Relaxed surfaces of CoP (Pnma)

Miller indices refer to the conventional cell with roughly a = 5.1 Å, b = 3.3 Å, c = 5.6 Å. A slab's termination, or an adsorbate's site, needn't be the most stable one. Unless it was free, the lattice is the bulk crystal's, which may come from another functional.

A (011) slab (12 Co and 12 P atoms), relaxed in r2SCAN:
24
Lattice="5.0038 0 0 0 6.4324 0 0 0 21.4996" pbc="T T F"
P 3.418 0.748 7.068
P 4.088 3.964 7.068
Co 4.976 2.072 7.986
Co 2.529 5.288 7.986
Co 2.567 2.632 8.163
Co 4.939 5.848 8.163
P 1.581 0.739 8.731
P 0.921 3.955 8.731
P 4.001 2.396 9.862
P 3.505 5.612 9.862
Co 4.975 0.574 10.691
Co 2.531 3.791 10.691
Co 2.473 0.991 10.809
Co 0.029 4.207 10.809
P 1.003 2.386 11.638
P 1.499 5.602 11.638
P 4.083 0.826 12.769
P 3.423 4.042 12.769
Co 2.437 2.149 13.336
Co 0.065 5.366 13.336
Co 0.028 2.709 13.513
Co 2.474 5.925 13.513
P 0.916 0.817 14.431
P 1.586 4.034 14.431

A (011) slab with H added as an adsorbate (12 Co, 1 H and 12 P atoms), relaxed in r2SCAN with the first 14 atoms held:
25
Lattice="5.0038 0 0 0 6.4324 0 0 0 21.4996" pbc="T T F"
P 3.418 0.748 5.818
P 4.088 3.964 5.818
Co 4.976 2.072 6.736
Co 2.529 5.289 6.736
Co 2.567 2.632 6.913
Co 4.939 5.848 6.913
P 1.581 0.74 7.481
P 0.921 3.956 7.481
P 4.001 2.396 8.612
P 3.505 5.612 8.612
Co 4.975 0.574 9.441
Co 2.531 3.791 9.441
Co 2.473 0.991 9.559
Co 0.029 4.207 9.559
P 0.993 2.378 10.373
P 1.499 5.608 10.373
P 4.104 0.834 11.514
P 3.474 4.059 11.499
Co 2.451 2.176 12.048
Co 0.082 5.385 12.109
Co 2.485 5.941 12.243
Co 0.033 2.694 12.264
P 1.593 4.027 13.087
P 0.947 0.832 13.214
H 1.974 4.017 14.45

A (011) slab with H added as an adsorbate (12 Co, 1 H and 12 P atoms), relaxed in r2SCAN with the first 14 atoms held:
25
Lattice="5.0038 0 0 0 6.4324 0 0 0 21.4996" pbc="T T F"
P 3.418 0.748 5.818
P 4.088 3.964 5.818
Co 4.976 2.072 6.736
Co 2.529 5.289 6.736
Co 2.567 2.632 6.913
Co 4.939 5.848 6.913
P 1.581 0.74 7.481
P 0.921 3.956 7.481
P 4.001 2.396 8.612
P 3.505 5.612 8.612
Co 4.975 0.574 9.441
Co 2.531 3.791 9.441
Co 2.473 0.991 9.559
Co 0.029 4.207 9.559
P 0.989 2.379 10.411
P 1.504 5.595 10.393
P 4.098 0.787 11.493
P 3.433 4.03 11.479
Co 0.064 5.332 12.08
Co 2.506 2.152 12.18
Co 2.484 5.889 12.264
Co 0.021 2.642 12.358
P 0.931 0.737 13.225
P 1.552 4.05 13.228
H 3.626 2.38 13.336

A (011) slab with O added as an adsorbate (12 Co, 1 O and 12 P atoms), relaxed in r2SCAN with the first 14 atoms held:
25
Lattice="5.0038 0 0 0 6.4324 0 0 0 21.4996" pbc="T T F"
P 3.418 0.748 5.818
P 4.088 3.964 5.818
Co 4.976 2.072 6.736
Co 2.529 5.289 6.736
Co 2.567 2.632 6.913
Co 4.939 5.848 6.913
P 1.581 0.74 7.481
P 0.921 3.956 7.481
P 4.001 2.396 8.612
P 3.505 5.612 8.612
Co 4.975 0.574 9.441
Co 2.531 3.791 9.441
Co 2.473 0.991 9.559
Co 0.029 4.207 9.559
P 1.004 2.382 10.383
P 1.513 5.605 10.377
P 4.095 0.84 11.527
P 3.443 4.061 11.535
Co 2.444 2.163 12.043
Co 0.082 5.379 12.069
Co 2.483 5.943 12.241
Co 0.032 2.725 12.256
P 0.93 0.847 13.162
P 1.537 4.056 13.176
O 1.922 4.107 14.607
